Relaxed surfaces of TlPd2Se3 (P-3m1)

Miller indices refer to the conventional cell with roughly a = 7.4 Å, c = 5.9 Å. A slab's termination, or an adsorbate's site, needn't be the most stable one. Unless it was free, the lattice is the bulk crystal's, which may come from another functional.

A (0001) slab with O added as an adsorbate (1 O, 8 Pd, 12 Se and 4 Tl atoms), relaxed in r2SCAN+rVV10 with the first 13 atoms held:
25
Lattice="7.3918 0 0 -3.6959 6.4015 0 0 0 24.1748" pbc="T T F"
Tl 0 4.268 5.929
Se 1.883 1.087 6.674
Se 5.509 1.087 6.674
Se 3.696 4.227 6.674
Pd 0 0 7.955
Pd 3.696 0.014 7.981
Pd 1.86 3.194 7.981
Pd 5.531 3.194 7.981
Se 0 2.158 9.24
Se -1.827 5.322 9.24
Se 1.827 5.322 9.24
Tl 3.696 2.134 10.033
Tl 0 4.268 11.642
Se 1.877 1.084 12.364
Se 5.566 1.073 12.544
Se 3.712 4.284 12.544
Pd 1.809 3.211 13.708
Pd -0.011 6.362 13.708
Pd 0.132 0.076 13.8
Pd -1.815 3.22 13.789
Se 0.042 2.191 15.072
Se -1.778 5.343 15.072
Se 1.313 5.026 15.228
O 2.796 5.882 15.463
Tl 3.698 2.135 15.747

A (0001) slab with O added as an adsorbate (1 O, 8 Pd, 12 Se and 4 Tl atoms), relaxed in r2SCAN+rVV10 with the first 13 atoms held:
25
Lattice="7.3918 0 0 -3.6959 6.4015 0 0 0 24.1748" pbc="T T F"
Tl 0 4.268 5.929
Se 1.883 1.087 6.674
Se 5.509 1.087 6.674
Se 3.696 4.227 6.674
Pd 0 0 7.955
Pd 3.696 0.014 7.981
Pd 1.86 3.194 7.981
Pd 5.531 3.194 7.981
Se 0 2.158 9.24
Se -1.827 5.322 9.24
Se 1.827 5.322 9.24
Tl 3.696 2.134 10.033
Tl 0 4.268 11.642
Se 5.477 1.022 12.37
Se 3.646 4.238 12.384
Se 1.886 1.093 12.45
Pd 5.501 3.15 13.613
Pd 7.356 0.003 13.685
Pd 1.842 3.209 13.717
Pd 3.72 0.059 13.777
Se -1.855 5.263 14.806
Se -0.039 2.174 14.961
Se 1.825 5.332 15.017
Tl 3.9 2.743 16.185
O -2.139 4.897 16.435

A (0001) slab with S added as an adsorbate (8 Pd, 1 S, 12 Se and 4 Tl atoms), relaxed in r2SCAN+rVV10 with the first 13 atoms held:
25
Lattice="7.3918 0 0 -3.6959 6.4015 0 0 0 24.1748" pbc="T T F"
Tl 0 4.268 5.929
Se 1.883 1.087 6.674
Se 5.509 1.087 6.674
Se 3.696 4.227 6.674
Pd 0 0 7.955
Pd 3.696 0.014 7.981
Pd 1.86 3.194 7.981
Pd 5.531 3.194 7.981
Se 0 2.158 9.24
Se -1.827 5.322 9.24
Se 1.827 5.322 9.24
Tl 3.696 2.134 10.033
Tl 0 4.268 11.642
Se 5.503 1.039 12.379
Se 1.883 1.095 12.434
Se 3.66 4.226 12.395
Pd 5.51 3.145 13.645
Pd 3.725 0.046 13.735
Pd 7.369 0 13.685
Pd 1.844 3.203 13.724
Se -1.827 5.275 14.849
Se -0.033 2.155 14.972
Se 1.827 5.338 15.004
Tl 3.803 2.497 16.086
S -2.06 4.977 16.948

A (0001) slab with S added as an adsorbate (8 Pd, 1 S, 12 Se and 4 Tl atoms), relaxed in r2SCAN+rVV10 with the first 13 atoms held:
25
Lattice="7.3918 0 0 -3.6959 6.4015 0 0 0 24.1748" pbc="T T F"
Tl 0 4.268 5.929
Se 1.883 1.087 6.674
Se 5.509 1.087 6.674
Se 3.696 4.227 6.674
Pd 0 0 7.955
Pd 3.696 0.014 7.981
Pd 1.86 3.194 7.981
Pd 5.531 3.194 7.981
Se 0 2.158 9.24
Se -1.827 5.322 9.24
Se 1.827 5.322 9.24
Tl 3.696 2.134 10.033
Tl 0 4.268 11.642
Se 3.696 4.246 12.326
Se 1.85 1.062 12.579
Se 5.542 1.062 12.579
Pd -1.859 3.265 13.702
Pd 1.859 3.265 13.702
Pd 0 6.392 13.837
Pd 3.696 6.263 13.861
Se -1.815 5.273 15.105
Se 1.815 5.273 15.105
Se 0 2.995 15.253
Tl 3.696 2.117 15.798
S 0 0.952 15.933

A (0001) slab (8 Pd, 12 Se and 4 Tl atoms), relaxed in r2SCAN+rVV10 with the first 13 atoms held:
24
Lattice="7.3918 0 0 -3.6959 6.4015 0 0 0 24.1748" pbc="T T F"
Tl 0 4.268 5.929
Se 1.883 1.087 6.674
Se 5.509 1.087 6.674
Se 3.696 4.227 6.674
Pd 0 0 7.955
Pd 3.696 0.014 7.981
Pd 1.86 3.194 7.981
Pd 5.531 3.194 7.981
Se 0 2.158 9.24
Se -1.827 5.322 9.24
Se 1.827 5.322 9.24
Tl 3.696 2.134 10.033
Tl 0 4.268 11.642
Se 1.863 1.074 12.424
Se 5.516 1.075 12.424
Se 3.689 4.238 12.424
Pd -1.842 3.204 13.685
Pd 1.831 3.203 13.685
Pd -0.006 6.386 13.686
Pd 3.689 6.397 13.708
Se -0.006 2.168 14.991
Se -1.819 5.311 14.991
Se 1.806 5.31 14.991
Tl 3.69 2.13 15.739

A (0001) slab (8 Pd, 12 Se and 4 Tl atoms), relaxed in HSE06+D4 with the first 13 atoms held:
24
Lattice="7.3918 0 0 -3.6959 6.4015 0 0 0 24.1748" pbc="T T F"
Tl 0 4.268 5.929
Se 1.883 1.087 6.674
Se 5.509 1.087 6.674
Se 3.696 4.227 6.674
Pd 0 0 7.955
Pd 3.696 0.014 7.981
Pd 1.86 3.194 7.981
Pd 5.531 3.194 7.981
Se 0 2.158 9.24
Se -1.827 5.322 9.24
Se 1.827 5.322 9.24
Tl 3.696 2.134 10.033
Tl 0 4.268 11.642
Se 1.873 1.082 12.443
Se 5.518 1.082 12.443
Se 3.696 4.238 12.443
Pd 0 0 13.686
Pd -1.84 3.205 13.68
Pd 1.84 3.205 13.68
Pd 0 6.392 13.68
Se 0 2.163 14.95
Se -1.823 5.32 14.95
Se 1.823 5.32 14.95
Tl 3.696 2.134 15.837

A (0001) slab with O added as an adsorbate (1 O, 8 Pd, 12 Se and 4 Tl atoms), relaxed in HSE06+D4 with the first 13 atoms held:
25
Lattice="7.3918 0 0 -3.6959 6.4015 0 0 0 24.1748" pbc="T T F"
Tl 0 4.268 5.929
Se 1.883 1.087 6.674
Se 5.509 1.087 6.674
Se 3.696 4.227 6.674
Pd 0 0 7.955
Pd 3.696 0.014 7.981
Pd 1.86 3.194 7.981
Pd 5.531 3.194 7.981
Se 0 2.158 9.24
Se -1.827 5.322 9.24
Se 1.827 5.322 9.24
Tl 3.696 2.134 10.033
Tl 0 4.268 11.642
Se 1.863 1.076 12.362
Se 5.558 1.078 12.54
Se 3.713 4.274 12.54
Pd 1.811 3.195 13.676
Pd -0.024 6.372 13.676
Pd 0.117 0.068 13.77
Pd -1.818 3.218 13.765
Se 0.047 2.178 15.009
Se -1.786 5.353 15.009
Se 1.298 5.017 15.161
O 2.773 5.869 15.409
Tl 3.714 2.145 15.832

A (0001) slab with O added as an adsorbate (1 O, 8 Pd, 12 Se and 4 Tl atoms), relaxed in HSE06+D4 with the first 13 atoms held:
25
Lattice="7.3918 0 0 -3.6959 6.4015 0 0 0 24.1748" pbc="T T F"
Tl 0 4.268 5.929
Se 1.883 1.087 6.674
Se 5.509 1.087 6.674
Se 3.696 4.227 6.674
Pd 0 0 7.955
Pd 3.696 0.014 7.981
Pd 1.86 3.194 7.981
Pd 5.531 3.194 7.981
Se 0 2.158 9.24
Se -1.827 5.322 9.24
Se 1.827 5.322 9.24
Tl 3.696 2.134 10.033
Tl 0 4.268 11.642
Se 5.481 1.008 12.403
Se 3.649 4.215 12.407
Se 1.894 1.081 12.469
Pd 5.507 3.135 13.605
Pd 1.842 3.192 13.71
Pd 3.667 6.384 13.67
Pd 3.72 0.052 13.78
Se -1.844 5.25 14.767
Se -0.037 2.147 14.919
Se 1.837 5.321 14.975
O -2.088 4.937 16.411
Tl 3.969 2.754 16.489

A (0001) slab with S added as an adsorbate (8 Pd, 1 S, 12 Se and 4 Tl atoms), relaxed in HSE06+D4 with the first 13 atoms held:
25
Lattice="7.3918 0 0 -3.6959 6.4015 0 0 0 24.1748" pbc="T T F"
Tl 0 4.268 5.929
Se 1.883 1.087 6.674
Se 5.509 1.087 6.674
Se 3.696 4.227 6.674
Pd 0 0 7.955
Pd 3.696 0.014 7.981
Pd 1.86 3.194 7.981
Pd 5.531 3.194 7.981
Se 0 2.158 9.24
Se -1.827 5.322 9.24
Se 1.827 5.322 9.24
Tl 3.696 2.134 10.033
Tl 0 4.268 11.642
Se 5.512 1.042 12.408
Se 1.888 1.097 12.442
Se 3.662 4.213 12.414
Pd 5.51 3.14 13.643
Pd 3.724 0.048 13.719
Pd 1.841 3.198 13.707
Pd 3.68 6.394 13.663
Se -1.815 5.277 14.799
Se -0.032 2.14 14.924
Se 1.834 5.338 14.95
Tl 3.824 2.476 16.395
S -1.971 5.066 16.918

A (0001) slab with S added as an adsorbate (8 Pd, 1 S, 12 Se and 4 Tl atoms), relaxed in HSE06+D4 with the first 13 atoms held:
25
Lattice="7.3918 0 0 -3.6959 6.4015 0 0 0 24.1748" pbc="T T F"
Tl 0 4.268 5.929
Se 1.883 1.087 6.674
Se 5.509 1.087 6.674
Se 3.696 4.227 6.674
Pd 0 0 7.955
Pd 3.696 0.014 7.981
Pd 1.86 3.194 7.981
Pd 5.531 3.194 7.981
Se 0 2.158 9.24
Se -1.827 5.322 9.24
Se 1.827 5.322 9.24
Tl 3.696 2.134 10.033
Tl 0 4.268 11.642
Se 3.696 4.243 12.32
Se 1.859 1.068 12.578
Se 5.533 1.068 12.578
Pd -1.873 3.268 13.684
Pd 1.873 3.268 13.684
Pd 3.696 6.274 13.818
Pd 0 6.393 13.816
Se -1.833 5.276 15.043
Se 1.833 5.276 15.043
Se 0 3.01 15.193
S 0 0.971 15.864
Tl 3.696 2.083 15.879
